Relaxed structures: F-43m GaP(111)B on P63mc CdBr2(0001) [4H polytype]

4 cells of GaP(111)B on 4 of CdBr2(0001), with [01-1] along [11-20]; the film is strained by +3.8% and +3.8% in the plane and −1.5% along its normal. The learned potential PET-MAD placed the film on the substrate, for up to three pairs of terminations. DFT then relaxed up to 6 Å on each side of the interface, with the rest of the substrate held and the rest of the film rigid, and the same atoms of each slab alone.

The interface (32 Br, 16 Cd, 32 Ga and 32 P atoms), relaxed in r2SCAN+rVV10:
112
Lattice="7.9799 0 0 -3.99 6.9108 0 0 0 60.48" pbc="T T F"
Br 0 2.3 6.542
Br 3.99 2.3 6.542
Br -1.995 5.755 6.542
Br 1.995 5.755 6.542
Cd 1.996 1.148 8.103
Cd 5.986 1.148 8.103
Cd 0.001 4.603 8.103
Cd 3.991 4.603 8.103
Br 1.995 3.451 9.664
Br 5.985 3.451 9.664
Br 0 6.907 9.664
Br 3.99 6.907 9.664
Br 1.995 1.152 12.806
Br 5.985 1.152 12.806
Br 0 4.607 12.806
Br 3.99 4.607 12.806
Cd 0 2.304 14.377
Cd 3.99 2.304 14.377
Cd -1.995 5.759 14.377
Cd 1.995 5.759 14.377
Br 0 0 15.947
Br 3.99 0 15.947
Br -1.995 3.455 15.947
Br 1.995 3.455 15.947
Br 0 2.304 19.112
Br 3.99 2.304 19.112
Br -1.995 5.759 19.112
Br 1.995 5.759 19.112
Cd 1.995 1.152 20.683
Cd 5.985 1.152 20.683
Cd 0 4.607 20.683
Cd 3.99 4.607 20.683
Br 0 0 22.254
Br 3.99 0 22.254
Br -1.995 3.455 22.254
Br 1.995 3.455 22.254
Br -0.001 2.302 25.293
Br 3.99 2.289 25.409
Br -1.985 5.763 25.409
Br 1.984 5.763 25.41
Cd 0.002 0.067 26.909
Cd -1.933 3.417 26.909
Cd 1.936 3.416 26.908
Cd 0.001 6.907 27.044
Br 3.994 4.602 28.404
Br 1.972 1.162 28.534
Br 6.014 1.161 28.534
Br 0.004 4.571 28.535
Ga 4.011 4.583 31.086
P 0 2.291 31.961
P 2.144 5.661 32.143
P 3.992 2.434 32.153
P -2.118 5.673 32.153
Ga 0.014 6.89 32.552
Ga 0.006 0.142 32.983
Ga -1.859 3.365 32.989
Ga 1.864 3.361 32.983
P 0 6.898 35.055
P 1.985 3.441 35.313
P 5.99 3.44 35.318
P 3.987 6.908 35.313
Ga 2.007 1.132 35.97
Ga 5.965 1.131 35.969
Ga -0.003 4.615 35.969
Ga 3.986 4.596 35.982
P 1.981 1.147 38.338
P 5.971 1.147 38.338
P -0.014 4.602 38.338
P 3.975 4.602 38.338
Ga -0.014 2.298 39.074
Ga 3.976 2.298 39.074
Ga -2.009 5.753 39.074
Ga 1.981 5.753 39.074
P -0.014 2.299 41.429
P 3.975 2.299 41.429
P -2.009 5.754 41.429
P 1.981 5.754 41.429
Ga 1.981 3.45 42.165
Ga 5.971 3.45 42.165
Ga -0.014 6.905 42.165
Ga 3.976 6.905 42.165
P 1.981 3.45 44.521
P 5.971 3.45 44.521
P -0.014 6.906 44.521
P 3.975 6.906 44.521
Ga 1.981 1.146 45.256
Ga 5.971 1.146 45.256
Ga -0.014 4.602 45.256
Ga 3.976 4.602 45.256
P 1.981 1.147 47.612
P 5.971 1.147 47.612
P -0.014 4.602 47.612
P 3.975 4.602 47.612
Ga -0.014 2.298 48.348
Ga 3.976 2.298 48.348
Ga -2.009 5.753 48.348
Ga 1.981 5.753 48.348
P -0.01 2.296 50.702
P 3.973 2.299 50.702
P -2.01 5.759 50.701
P 1.982 5.756 50.691
Ga 5.972 3.453 51.392
Ga 1.981 3.45 51.466
Ga -0.017 6.909 51.466
Ga 3.98 6.909 51.468
P 5.973 3.446 53.802
P 0.138 0.078 53.865
P 3.823 0.08 53.862
P 1.98 3.277 53.864
Ga 3.831 4.684 53.948
Ga 5.971 0.974 53.951
Ga 0.133 4.688 53.952

The strained slab of F-43m GaP(111)B alone (32 Ga and 32 P atoms), relaxed in r2SCAN+rVV10:
64
Lattice="7.9799 0 0 -3.99 6.9108 0 0 0 36" pbc="T T F"
Ga 4.006 4.588 6.534
P 0.001 2.292 7.446
P 3.992 2.432 7.655
P -2.113 5.678 7.654
P 2.137 5.666 7.651
Ga 0.011 6.895 8.044
Ga 0.007 0.147 8.462
Ga -1.856 3.365 8.466
Ga 1.861 3.359 8.461
P 0.006 6.894 10.549
P 1.993 3.439 10.796
P 5.991 3.439 10.801
P 3.992 6.901 10.796
Ga 2.013 1.128 11.458
Ga 5.971 1.128 11.457
Ga 0.003 4.612 11.457
Ga 3.991 4.593 11.472
P 1.994 1.137 13.827
P 5.983 1.137 13.827
P -0.002 4.592 13.827
P 3.988 4.592 13.827
Ga -0.001 2.288 14.563
Ga 3.989 2.288 14.563
Ga -1.996 5.744 14.563
Ga 1.994 5.744 14.563
P -0.002 2.289 16.919
P 3.988 2.289 16.919
P -1.997 5.744 16.919
P 1.994 5.744 16.919
Ga 1.994 3.44 17.654
Ga 5.984 3.44 17.654
Ga -0.001 6.895 17.654
Ga 3.989 6.895 17.654
P 1.994 3.441 20.01
P 5.983 3.441 20.01
P -0.002 6.896 20.01
P 3.988 6.896 20.01
Ga 1.994 1.136 20.746
Ga 5.984 1.136 20.746
Ga -0.001 4.592 20.746
Ga 3.989 4.592 20.746
P 1.994 1.137 23.102
P 5.983 1.137 23.102
P -0.002 4.592 23.102
P 3.988 4.592 23.102
Ga -0.001 2.288 23.837
Ga 3.989 2.288 23.837
Ga -1.996 5.744 23.837
Ga 1.994 5.744 23.837
P 0.003 2.286 26.192
P 3.986 2.289 26.191
P -1.997 5.75 26.191
P 1.995 5.746 26.18
Ga 5.985 3.443 26.881
Ga 1.994 3.44 26.956
Ga -0.004 6.899 26.955
Ga 3.993 6.899 26.957
P 5.986 3.436 29.291
P 0.151 0.069 29.355
P 3.836 0.071 29.351
Ga 5.984 0.964 29.44
P 1.993 3.267 29.353
Ga 0.146 4.678 29.442
Ga 3.844 4.675 29.437

The interface (32 Br, 16 Cd, 32 Ga and 32 P atoms), relaxed in r2SCAN+rVV10:
112
Lattice="7.9799 0 0 -3.99 6.9108 0 0 0 64" pbc="T T F"
Br 0 2.3 7.337
Br 3.99 2.3 7.337
Br -1.995 5.755 7.337
Br 1.995 5.755 7.337
Cd 1.996 1.148 8.898
Cd 5.986 1.148 8.898
Cd 0.001 4.603 8.898
Cd 3.991 4.603 8.898
Br 1.995 3.451 10.459
Br 5.985 3.451 10.459
Br 0 6.907 10.459
Br 3.99 6.907 10.459
Br 1.995 1.152 13.601
Br 5.985 1.152 13.601
Br 0 4.607 13.601
Br 3.99 4.607 13.601
Cd 0 2.304 15.172
Cd 3.99 2.304 15.172
Cd -1.995 5.759 15.172
Cd 1.995 5.759 15.172
Br 0 0 16.743
Br 3.99 0 16.743
Br -1.995 3.455 16.743
Br 1.995 3.455 16.743
Br 0 2.304 19.908
Br 3.99 2.304 19.908
Br -1.995 5.759 19.908
Br 1.995 5.759 19.908
Cd 1.995 1.152 21.478
Cd 5.985 1.152 21.478
Cd 0 4.607 21.478
Cd 3.99 4.607 21.478
Br 0 0 23.049
Br 3.99 0 23.049
Br -1.995 3.455 23.049
Br 1.995 3.455 23.049
Br 2.009 1.171 26.178
Br 5.981 1.17 26.179
Br 0.006 4.62 26.175
Br 3.995 4.611 26.179
Cd 0.008 2.313 27.734
Cd -1.989 5.773 27.733
Cd 2.006 5.774 27.735
Cd 3.997 2.317 27.754
Br 0.012 0.012 29.287
Br -1.974 3.474 29.304
Br 1.994 3.474 29.307
Br 0.011 6.91 29.305
P 2.05 1.197 32.361
P 5.95 1.202 32.359
P 4.005 4.583 32.361
Ga 0.011 1.787 33.297
Ga 4 2.329 33.304
Ga -2.453 6.054 33.299
Ga 2.474 6.052 33.297
P 3.996 2.332 35.648
P 0.006 2.364 35.581
P -1.953 5.766 35.583
P 1.972 5.771 35.581
Ga 0.01 0.026 36.321
Ga 3.998 0.045 36.327
Ga -2.002 3.474 36.327
Ga 2.014 3.477 36.327
P 0.001 0.033 38.688
P 3.991 0.033 38.688
P -1.994 3.488 38.688
P 1.996 3.488 38.688
Ga 1.996 1.184 39.423
Ga 5.986 1.184 39.423
Ga 0.001 4.639 39.423
Ga 3.991 4.639 39.423
P 1.996 1.184 41.779
P 5.986 1.184 41.779
P 0.001 4.64 41.779
P 3.991 4.64 41.779
Ga 0.001 2.336 42.514
Ga 3.991 2.336 42.514
Ga -1.994 5.791 42.514
Ga 1.996 5.791 42.514
P 0.001 2.336 44.87
P 3.991 2.336 44.87
P -1.994 5.792 44.87
P 1.996 5.792 44.87
Ga 0.001 0.032 45.606
Ga 3.991 0.032 45.606
Ga -1.994 3.487 45.606
Ga 1.996 3.487 45.606
P 0.001 0.033 47.962
P 3.991 0.033 47.962
P -1.994 3.488 47.962
P 1.996 3.488 47.962
Ga 1.996 1.184 48.697
Ga 5.986 1.184 48.697
Ga 0.001 4.639 48.697
Ga 3.991 4.639 48.697
P 1.994 1.244 51.047
P 0.053 4.609 51.048
P 3.937 4.609 51.048
P 5.986 1.185 51.122
Ga -1.994 5.791 51.393
Ga -0.02 2.325 51.913
Ga 4.009 2.325 51.912
Ga 1.995 5.816 51.913
P -1.994 5.786 53.618
P -0.035 2.313 54.383
P 4.023 2.312 54.382
P 1.997 5.833 54.383
Ga 1.993 3.488 54.541
Ga -1.994 3.868 54.985
Ga -3.65 6.748 54.983
Ga -0.33 6.749 54.979
P -1.987 5.789 56.658

The strained slab of F-43m GaP(111)B alone (32 Ga and 32 P atoms), relaxed in r2SCAN+rVV10:
64
Lattice="7.9799 0 0 -3.99 6.9108 0 0 0 38.4" pbc="T T F"
P 2.059 1.196 7.068
P 5.962 1.202 7.064
P 4.015 4.584 7.068
Ga 0.022 1.789 8.008
Ga 4.01 2.328 8.015
Ga -2.441 6.053 8.011
Ga 2.483 6.052 8.008
P 0.017 2.365 10.298
P -1.943 5.764 10.3
P 1.981 5.767 10.298
P 4.007 2.33 10.359
Ga 0.019 0.025 11.035
Ga 4.008 0.045 11.043
Ga -1.994 3.471 11.043
Ga 2.027 3.473 11.043
P 0.013 0.027 13.405
P 4.003 0.027 13.405
P -1.982 3.482 13.405
P 2.008 3.482 13.405
Ga 2.008 1.178 14.141
Ga 5.998 1.178 14.141
Ga 0.013 4.633 14.141
Ga 4.003 4.633 14.141
P 2.008 1.179 16.497
P 5.998 1.179 16.497
P 0.012 4.634 16.497
P 4.003 4.634 16.497
Ga 0.013 2.33 17.232
Ga 4.003 2.33 17.232
Ga -1.982 5.785 17.232
Ga 2.008 5.785 17.232
P 0.013 2.331 19.588
P 4.003 2.331 19.588
P -1.982 5.786 19.588
P 2.008 5.786 19.588
Ga 0.013 0.026 20.324
Ga 4.003 0.026 20.324
Ga -1.982 3.482 20.324
Ga 2.008 3.482 20.324
P 0.013 0.027 22.68
P 4.003 0.027 22.68
P -1.982 3.482 22.68
P 2.008 3.482 22.68
Ga 2.008 1.178 23.415
Ga 5.998 1.178 23.415
Ga 0.013 4.633 23.415
Ga 4.003 4.633 23.415
P 2.006 1.238 25.765
P 5.998 1.179 25.84
P 0.065 4.604 25.765
P 3.949 4.603 25.766
Ga -1.982 5.785 26.111
Ga -0.008 2.32 26.631
Ga 4.021 2.319 26.63
Ga 2.007 5.811 26.631
P -1.982 5.781 28.336
P -0.023 2.307 29.101
P 4.035 2.307 29.099
P 2.008 5.827 29.1
Ga 2.005 3.482 29.258
Ga -1.982 3.862 29.703
Ga -3.639 6.742 29.701
Ga -0.318 6.744 29.697
P -1.975 5.784 31.375
